Relaxed point defects in PClCa2 (C2/c)

Each is one defect in a periodic cell, named by the atoms that it adds and removes. Nearby atoms may have rearranged, and its site needn't be the most stable one. Unless it was free, the lattice is the bulk crystal's, which may come from another functional.

One interstitial H atom (Ca24Cl12HP12, charge +1), loosely relaxed in r2SCAN+rVV10:
49
Lattice="-5.9287 8.1444 0.0138 -5.9287 -8.1444 0.0138 5.9097 0 12.2781" pbc="T T T"
Ca -4.346 5.171 0.981
P -7.479 -2.991 1.064
P -1.499 0.926 1.075
Ca -10.546 1.002 1.103
Cl -7.416 1.152 1.062
Cl -7.425 4.987 1.077
Ca -4.265 0.982 1.16
Ca -4.657 -3.034 1.271
Ca -1.342 3.045 2.948
P -4.478 -5.172 3.114
Ca -7.277 -1.006 3.128
Ca -1.676 -1.01 3.148
P -4.481 -0.939 3.138
Cl -4.484 3.156 3.115
Cl -4.48 7.028 3.136
Ca -7.606 3.05 3.322
Ca -4.312 -3.056 4.989
Ca 1.613 1.015 5.143
P -1.516 -2.969 5.178
P -7.45 0.93 5.176
Ca -4.655 1.011 5.186
Cl -1.518 1.131 5.176
Cl -1.518 4.985 5.164
Ca -4.648 5.079 5.359
Ca -1.353 -5.1 7.029
Cl -4.485 -4.977 7.241
Cl -4.469 -1.114 7.224
Ca -7.622 -1.006 7.21
Ca -1.357 -0.999 7.21
P 1.439 -0.939 7.184
P -4.482 2.96 7.24
Ca -1.685 3.053 7.392
Ca 1.583 -3.031 9.06
Ca 1.319 0.985 9.151
Cl -1.569 -7.006 9.279
Cl -1.566 -3.177 9.287
Ca -4.292 0.999 9.265
P -1.474 0.962 9.296
P -1.539 5.189 9.26
Ca -4.692 -2.977 9.382
Ca -1.485 3.114 11.117
Cl 1.439 -4.979 11.305
Cl 1.447 -1.073 11.312
P -4.492 -0.957 11.317
Ca -1.689 -1.009 11.32
Ca 4.56 -0.999 11.296
H 0.575 1.867 11.263
P 1.453 3.015 11.323
Ca -1.584 -5.126 11.514

One interstitial H atom (Ca24Cl12HP12, atomic moments summing to 0.3 μB), loosely relaxed in r2SCAN+rVV10:
49
Lattice="-5.9287 8.1444 0.0138 -5.9287 -8.1444 0.0138 5.9097 0 12.2781" pbc="T T T"
Ca -4.321 5.14 0.922
P -7.446 -2.97 1.086
P -1.513 0.933 1.077
Ca -10.57 1.013 1.092
Ca -4.299 0.996 1.094
Cl -7.451 1.148 1.101
Cl -7.417 4.984 1.089
Ca -4.647 -3.037 1.26
Ca -1.353 3.047 2.938
P -4.478 -5.167 3.12
Ca -7.277 -1.003 3.128
Ca -1.677 -1.002 3.132
P -4.479 -0.928 3.128
Cl -4.486 3.161 3.109
Cl -4.473 7.024 3.124
Ca -7.605 3.051 3.324
Ca -4.319 -3.049 4.992
Ca 1.618 1.013 5.148
P -1.522 -2.96 5.171
P -7.443 0.928 5.182
Ca -4.648 1.011 5.185
Cl -1.504 1.13 5.172
Cl -1.528 4.988 5.164
Ca -4.651 5.092 5.358
Ca -1.357 -5.097 7.028
Cl -4.482 -4.983 7.238
Cl -4.474 -1.118 7.227
Ca -7.621 -1.006 7.228
Ca -1.358 -1.001 7.217
P 1.439 -0.929 7.196
P -4.485 2.974 7.23
Ca -1.68 3.051 7.397
Ca 1.597 -3.034 9.072
Ca 1.282 0.994 9.228
Cl -1.559 -7.005 9.262
Cl -1.528 -3.168 9.26
P -1.519 0.946 9.26
Ca -4.308 1.006 9.267
P -1.528 5.181 9.259
Ca -4.666 -3.005 9.427
Ca -1.425 3.062 11.121
Cl 1.443 -4.975 11.305
Cl 1.476 -1.115 11.309
Ca -1.691 -1.001 11.315
Ca 4.559 -0.997 11.293
P -4.502 -0.928 11.318
H 0.562 1.829 11.335
P 1.475 3.027 11.302
Ca -1.64 -5.101 11.503
